Relaxed structures: I4/mcm Ta2Si(101) on P63mc AlN(10-10)

4 cells of Ta2Si(101) on 6 of AlN(10-10), with [1-1-1] along [0001]; the film is strained by −1.1% and −4.4% in the plane and +1.9% along its normal. The learned potential PET-MAD placed the film on the substrate, for up to three pairs of terminations. DFT then relaxed up to 6 Å on each side of the interface, with the rest of the substrate held and the rest of the film rigid, and the same atoms of each slab alone.

The interface (84 Al, 84 N, 24 Si and 48 Ta atoms), relaxed in r2SCAN+rVV10:
240
Lattice="0 4.9718 0 -18.6094 0 0 0 0 43.2" pbc="T T F"
N -15.509 3.088 6.917
N -12.408 3.088 6.917
N -9.306 3.088 6.917
N -6.205 3.088 6.917
N -3.103 3.088 6.917
N -0.002 3.088 6.917
Al -15.511 4.838 7.113
Al -12.409 4.838 7.113
Al -9.308 4.838 7.113
Al -6.206 4.838 7.113
Al -3.104 4.838 7.113
Al -0.003 4.838 7.113
N -17.061 0.605 7.746
N -13.96 0.605 7.746
N -10.858 0.605 7.746
N -7.756 0.605 7.746
N -4.655 0.605 7.746
N -1.553 0.605 7.746
Al -17.059 2.504 7.683
Al -13.958 2.504 7.683
Al -10.856 2.504 7.683
Al -7.755 2.504 7.683
Al -4.653 2.504 7.683
Al -1.552 2.504 7.683
N -17.06 3.065 9.556
N -13.958 3.065 9.556
N -10.857 3.065 9.556
N -7.755 3.065 9.556
N -4.654 3.065 9.556
N -1.552 3.065 9.556
Al -17.06 4.949 9.592
Al -13.958 4.949 9.592
Al -10.857 4.949 9.592
Al -7.755 4.949 9.592
Al -4.654 4.949 9.592
Al -1.552 4.949 9.592
N -15.509 0.586 10.442
N -12.408 0.586 10.442
N -9.306 0.586 10.442
N -6.205 0.586 10.442
N -3.103 0.586 10.442
N -0.002 0.586 10.442
Al -15.509 2.49 10.438
Al -12.407 2.49 10.438
Al -9.306 2.49 10.438
Al -6.204 2.49 10.438
Al -3.103 2.49 10.438
Al -0.001 2.49 10.438
N -15.508 3.066 12.237
N -12.406 3.066 12.237
N -9.305 3.066 12.237
N -6.203 3.066 12.237
N -3.102 3.066 12.237
N 0 3.066 12.237
Al -15.508 4.963 12.237
Al -12.406 4.963 12.237
Al -9.305 4.963 12.237
Al -6.203 4.963 12.237
Al -3.102 4.963 12.237
Al 0 4.963 12.237
N -17.059 0.58 13.132
N -13.957 0.58 13.132
N -10.855 0.58 13.132
N -7.754 0.58 13.132
N -4.652 0.58 13.132
N -1.551 0.58 13.132
Al -17.059 2.478 13.132
Al -13.957 2.478 13.132
Al -10.855 2.478 13.132
Al -7.754 2.478 13.132
Al -4.652 2.478 13.132
Al -1.551 2.478 13.132
N -17.059 3.066 14.923
N -13.957 3.066 14.923
N -10.855 3.066 14.923
N -7.754 3.066 14.923
N -4.652 3.066 14.923
N -1.551 3.066 14.923
Al -17.059 4.963 14.923
Al -13.957 4.963 14.923
Al -10.855 4.963 14.923
Al -7.754 4.963 14.923
Al -4.652 4.963 14.923
Al -1.551 4.963 14.923
N -15.508 0.58 15.818
N -12.406 0.58 15.818
N -9.305 0.58 15.818
N -6.203 0.58 15.818
N -3.102 0.58 15.818
N 0 0.58 15.818
Al -15.508 2.478 15.818
Al -12.406 2.478 15.818
Al -9.305 2.478 15.818
Al -6.203 2.478 15.818
Al -3.102 2.478 15.818
Al 0 2.478 15.818
N -15.508 3.066 17.609
N -12.406 3.066 17.609
N -9.305 3.066 17.609
N -6.203 3.066 17.609
N -3.102 3.066 17.609
N 0 3.066 17.609
Al -15.508 4.963 17.609
Al -12.406 4.963 17.609
Al -9.305 4.963 17.609
Al -6.203 4.963 17.609
Al -3.102 4.963 17.609
Al 0 4.963 17.609
N -17.059 0.58 18.504
N -13.957 0.58 18.504
N -10.855 0.58 18.504
N -7.754 0.58 18.504
N -4.652 0.58 18.504
N -1.551 0.58 18.504
Al -17.059 2.478 18.504
Al -13.957 2.478 18.504
Al -10.855 2.478 18.504
Al -7.754 2.478 18.504
Al -4.652 2.478 18.504
Al -1.551 2.478 18.504
Al -13.947 0 20.284
Al -10.872 0.036 20.312
Al -7.748 0.025 20.316
N -17.058 3.045 20.278
N -1.552 3.031 20.306
N -13.96 3.083 20.27
N -10.869 3.108 20.285
N -7.733 3.093 20.304
N -4.641 3.054 20.322
Al -17.067 4.935 20.273
Al -1.539 4.933 20.313
Al -4.639 4.959 20.314
N -15.513 0.572 21.12
Al -15.498 2.456 21.149
N -18.591 0.522 21.213
N -3.084 0.538 21.233
N -12.426 0.635 21.218
N -6.185 0.593 21.218
N -9.315 0.654 21.184
Al -18.594 2.416 21.161
Al -3.094 2.437 21.225
Al -12.427 2.529 21.18
Al -9.31 2.543 21.157
Al -6.194 2.49 21.234
N -18.561 2.964 22.939
N -15.496 3.045 22.913
N -12.474 3.191 22.944
N -9.332 3.229 22.917
Al -15.535 4.911 22.863
Al -6.169 0.027 23.032
Al -9.349 0.136 22.998
Al -18.517 4.848 23.036
Al -3.046 4.888 23.042
Al -12.492 0.107 23.052
N -3.061 2.985 23.054
N -6.186 3.106 23.064
N -7.766 0.703 23.788
Al -17.016 2.363 23.792
Al -10.89 2.704 23.758
N -1.454 0.395 23.916
N -16.965 0.508 23.893
N -4.587 0.547 23.92
N -14.112 0.599 23.875
N -10.907 0.821 23.874
Al -1.453 2.3 23.86
Al -7.852 2.586 23.882
Al -4.622 2.441 23.973
Al -13.977 2.529 23.952
Si -7.363 0.472 25.59
Ta -15.248 0.406 25.676
Ta -1.656 4.28 25.927
Ta -10.947 1.235 25.974
Ta -4.704 0.456 26.077
Si -16.314 2.945 26.117
Si -11.692 3.729 26.137
Si -2.473 1.751 26.244
Ta -6.44 2.985 26.161
Ta -18.5 1.643 26.495
Ta -9.184 3.755 26.588
Ta -13.839 2.661 26.782
Ta -4.008 3.066 27.739
Ta -8.546 1.444 27.811
Ta -17.946 4.166 27.846
Ta -13.167 0.236 27.86
Si -6.015 1.46 28.178
Si -1.477 2.833 28.172
Si -15.423 4.076 28.173
Si -10.687 0.13 28.251
Ta -16.067 1.593 28.427
Ta -2.114 0.348 28.494
Ta -11.408 2.658 28.547
Ta -6.776 3.991 28.57
Ta -18.454 1.568 29.823
Ta -4.484 0.271 29.895
Ta -13.822 2.78 29.874
Ta -9.131 3.958 29.9
Si -14.499 0.318 30.15
Si -9.801 1.489 30.165
Si -5.161 2.775 30.153
Si -0.536 4.064 30.164
Ta -11.974 0.23 30.534
Ta -7.304 1.487 30.532
Ta -2.67 2.751 30.507
Ta -16.632 3.98 30.49
Ta -2.087 0.339 31.814
Ta -16.044 1.582 31.814
Ta -11.392 2.825 31.814
Ta -6.739 4.068 31.814
Si -18.182 0.252 32.18
Si -13.53 1.495 32.18
Si -8.877 2.738 32.18
Si -4.225 3.981 32.18
Ta -9.573 0.263 32.51
Ta -4.921 1.506 32.51
Ta -0.269 2.749 32.51
Ta -14.226 3.992 32.51
Ta -11.95 0.243 33.829
Ta -7.297 1.486 33.829
Ta -2.645 2.729 33.829
Ta -16.602 3.972 33.829
Si -3.318 0.282 34.114
Si -17.275 1.525 34.114
Si -12.622 2.768 34.114
Si -7.97 4.011 34.114
Ta -0.818 0.183 34.492
Ta -14.775 1.426 34.492
Ta -10.123 2.669 34.492
Ta -5.47 3.912 34.492
Ta -9.575 0.265 35.68
Ta -4.923 1.508 35.68
Ta -0.271 2.751 35.68
Ta -14.228 3.994 35.68
Ta -17.05 0.098 36.242
Ta -12.398 1.341 36.242
Ta -7.745 2.584 36.242
Ta -3.093 3.827 36.242
Si -7.032 0.137 36.356
Si -2.38 1.38 36.356
Si -16.337 2.623 36.356
Si -11.685 3.866 36.356

The strained slab of I4/mcm Ta2Si(101) alone (24 Si and 48 Ta atoms), relaxed in r2SCAN+rVV10:
72
Lattice="0 4.9718 0 -18.6094 0 0 0 0 24" pbc="T T F"
Si -7.013 0.397 6.787
Si -2.361 1.64 6.788
Si -16.318 2.883 6.788
Si -11.666 4.126 6.788
Ta -15.566 0.44 6.9
Ta -10.913 1.683 6.9
Ta -6.261 2.926 6.9
Ta -1.608 4.169 6.9
Ta -4.485 0.308 7.428
Ta -18.442 1.551 7.428
Ta -13.79 2.794 7.428
Ta -9.137 4.037 7.428
Ta -13.172 0.413 8.628
Ta -8.519 1.655 8.628
Ta -3.867 2.898 8.628
Ta -17.824 4.141 8.628
Si -10.664 0.322 9.043
Si -6.011 1.565 9.043
Si -1.359 2.808 9.043
Si -15.316 4.05 9.043
Ta -2.066 0.361 9.284
Ta -16.023 1.603 9.284
Ta -11.371 2.847 9.284
Ta -6.719 4.089 9.284
Ta -4.435 0.34 10.7
Ta -18.392 1.583 10.7
Ta -13.74 2.826 10.7
Ta -9.087 4.069 10.7
Si -14.442 0.369 10.968
Si -9.79 1.612 10.968
Si -5.137 2.855 10.968
Si -0.485 4.098 10.968
Ta -11.934 0.311 11.335
Ta -7.281 1.554 11.335
Ta -2.629 2.797 11.335
Ta -16.586 4.04 11.335
Ta -2.05 0.4 12.63
Ta -16.007 1.643 12.63
Ta -11.354 2.886 12.63
Ta -6.702 4.129 12.63
Si -18.145 0.313 12.996
Si -13.492 1.556 12.996
Si -8.84 2.799 12.996
Si -4.188 4.042 12.996
Ta -9.536 0.323 13.326
Ta -4.884 1.566 13.326
Ta -0.231 2.809 13.326
Ta -14.188 4.052 13.326
Ta -11.912 0.304 14.645
Ta -7.26 1.547 14.645
Ta -2.607 2.789 14.645
Ta -16.564 4.032 14.645
Si -3.28 0.343 14.93
Si -17.237 1.586 14.93
Si -12.585 2.829 14.93
Si -7.933 4.072 14.93
Ta -0.78 0.243 15.309
Ta -14.738 1.486 15.309
Ta -10.085 2.729 15.309
Ta -5.433 3.972 15.309
Ta -9.538 0.326 16.496
Ta -4.886 1.569 16.496
Ta -0.233 2.812 16.496
Ta -14.19 4.054 16.496
Ta -17.013 0.159 17.058
Ta -12.36 1.401 17.058
Ta -7.708 2.645 17.058
Ta -3.056 3.887 17.058
Si -6.995 0.197 17.173
Si -2.343 1.44 17.173
Si -16.3 2.683 17.173
Si -11.648 3.926 17.173
